Relaxed point defects in ZnBe4Se5 (I-4)

Each is one defect in a periodic cell, named by the atoms that it adds and removes. Nearby atoms may have rearranged, and its site needn't be the most stable one. Unless it was free, the lattice is the bulk crystal's, which may come from another functional.

Li in place of one Be atom (Be19LiSe25Zn5, charge +1), loosely relaxed in r2SCAN+rVV10:
50
Lattice="0 8.2848 -5.2517 8.2848 0 -5.2517 -4.1424 -4.1424 -7.8776" pbc="T T T"
Be 1.626 3.341 -15.766
Se 3.927 0.138 -14.651
Se 2.472 4.99 -14.53
Se 0.845 1.787 -14.367
Be 2.467 0.855 -13.184
Be -0.81 2.541 -13.113
Zn 4.173 4.12 -13.073
Se 1.812 -0.863 -11.928
Se -1.736 0.904 -11.911
Se 0.024 4.159 -11.795
Se 3.244 2.36 -11.728
Se 5.015 5.894 -11.7
Se 5.197 -2.081 -11.476
Be -3.333 1.652 -10.581
Zn 0.024 -0.016 -10.541
Be 1.657 3.327 -10.501
Be 6.635 4.979 -10.512
Be 3.309 6.654 -10.5
Be 3.268 -1.56 -10.387
Be 4.814 1.493 -10.436
Be -1.502 5.008 -10.383
Se 5.851 3.193 -9.413
Se -2.386 3.261 -9.285
Se 2.41 5.027 -9.269
Se -0.688 -1.85 -9.222
Se 0.91 1.73 -9.087
Se 7.423 6.629 -9.142
Se 4.04 0.004 -9.022
Se -0.83 6.515 -8.92
Li -2.689 -1.086 -8.444
Be -0.595 2.893 -8.16
Be 7.408 2.58 -7.982
Be 0.886 -2.543 -7.902
Zn 4.181 4.132 -7.898
Be 5.753 -0.812 -7.805
Be 0.91 5.783 -7.806
Be 2.466 0.842 -7.736
Se 6.52 0.975 -6.694
Se 1.81 7.459 -6.653
Se 1.702 -0.895 -6.615
Se -2.112 0.193 -6.454
Se 0.034 4.148 -6.522
Se 3.275 2.428 -6.433
Zn -0.019 -0.077 -5.158
Be 4.977 1.658 -5.232
Be 1.663 3.316 -5.217
Se 4.174 -0.013 -3.992
Se 0.871 1.749 -3.86
Be 2.594 0.825 -2.692
Zn -0.057 -0.042 -0.186

Li in place of one Be atom (Be39LiSe50Zn10, charge -1), relaxed in r2SCAN+rVV10:
100
Lattice="8.2848 8.2848 -5.2517 12.4272 -4.1424 -2.6259 0 -8.2848 -10.5035" pbc="T T T"
Se 16.573 -4.144 -17.063
Be 11.604 -1.624 -15.762
Be 18.186 -4.982 -15.734
Be 14.942 -3.325 -15.741
Zn 8.295 0 -15.727
Se 14.172 -5.027 -14.544
Se 10.674 -3.255 -14.545
Se 18.933 -3.267 -14.517
Se 12.428 -0.012 -14.434
Se 7.386 -1.771 -14.336
Se 15.686 -1.747 -14.34
Be 10.789 -7.454 -13.156
Li 14.026 -9.124 -13.143
Be 7.448 -5.767 -13.143
Be 15.741 -5.748 -13.096
Zn 4.131 -4.174 -13.113
Zn 12.425 -4.147 -13.13
Be 9.099 -2.529 -13.129
Be 17.384 -2.51 -13.116
Be 14.047 -0.827 -13.125
Be 10.783 0.782 -13.091
Se 10.07 -9.185 -11.921
Se 6.585 -7.425 -11.923
Se 14.845 -7.299 -11.859
Se 10.043 -0.929 -11.882
Se 18.32 -0.872 -11.915
Se 14.817 0.886 -11.916
Se 3.352 -5.976 -11.774
Se 8.277 -4.153 -11.812
Se 16.577 -4.115 -11.798
Se 11.537 -5.893 -11.718
Se 5.01 -2.402 -11.707
Se 13.318 -2.398 -11.71
Se 11.545 2.388 -11.717
Be 11.621 -9.954 -10.488
Zn 8.325 -8.307 -10.513
Be 4.991 -6.696 -10.543
Be 13.273 -6.629 -10.502
Be 9.912 -4.973 -10.501
Be 6.64 -3.333 -10.499
Be 14.945 -3.313 -10.481
Be 11.609 -1.649 -10.488
Zn 8.277 -0.011 -10.511
Zn 16.568 0.009 -10.5
Be 13.243 1.628 -10.508
Be 9.91 3.321 -10.51
Se 5.887 -5.049 -9.297
Se 14.167 -4.998 -9.26
Se 10.677 -3.271 -9.277
Se 14.181 3.256 -9.29
Se 12.432 -8.281 -9.195
Se 12.428 -0.003 -9.186
Se 9.175 -6.542 -9.09
Se 7.383 -1.759 -9.097
Se 15.684 -1.737 -9.081
Se 9.165 1.748 -9.106
Se 17.456 1.757 -9.086
Se 0.864 -6.643 -8.982
Be 10.815 -7.457 -7.874
Be 7.456 -5.773 -7.89
Zn 4.126 -4.135 -7.897
Be 9.091 -2.522 -7.896
Be 5.765 -0.824 -7.866
Be 14.052 -0.813 -7.854
Be 10.791 0.828 -7.881
Be 7.461 2.519 -7.89
Be 15.743 2.514 -7.872
Zn 12.425 4.161 -7.898
Be 9.112 5.775 -7.882
Zn 12.431 -4.115 -7.843
Se 10.01 -0.889 -6.698
Se 6.539 0.891 -6.67
Se 14.814 0.897 -6.652
Se 8.288 -4.15 -6.567
Se 8.283 4.146 -6.573
Se 11.543 -5.887 -6.46
Se 5.048 -2.405 -6.463
Se 11.522 2.427 -6.502
Se 13.321 5.891 -6.468
Se 13.323 -2.375 -6.442
Be 3.331 -1.629 -5.275
Be 11.582 -1.586 -5.267
Zn 8.288 0.003 -5.255
Be 4.968 1.624 -5.258
Be 13.201 1.639 -5.273
Be 9.902 3.326 -5.253
Be 9.916 -4.955 -5.238
Be 6.67 -3.321 -5.244
Be 6.656 4.957 -5.245
Se 2.389 -3.247 -4.055
Se 10.694 -3.25 -4.04
Se 4.167 -0.026 -3.962
Se 12.314 0.067 -4.028
Se 5.887 3.258 -4.05
Se 7.418 -1.756 -3.839
Se 9.146 1.767 -3.846
Be 9.127 -2.522 -2.628
Be 5.785 -0.828 -2.625
Be 2.563 0.81 -2.631
Se 1.752 -0.888 -1.416
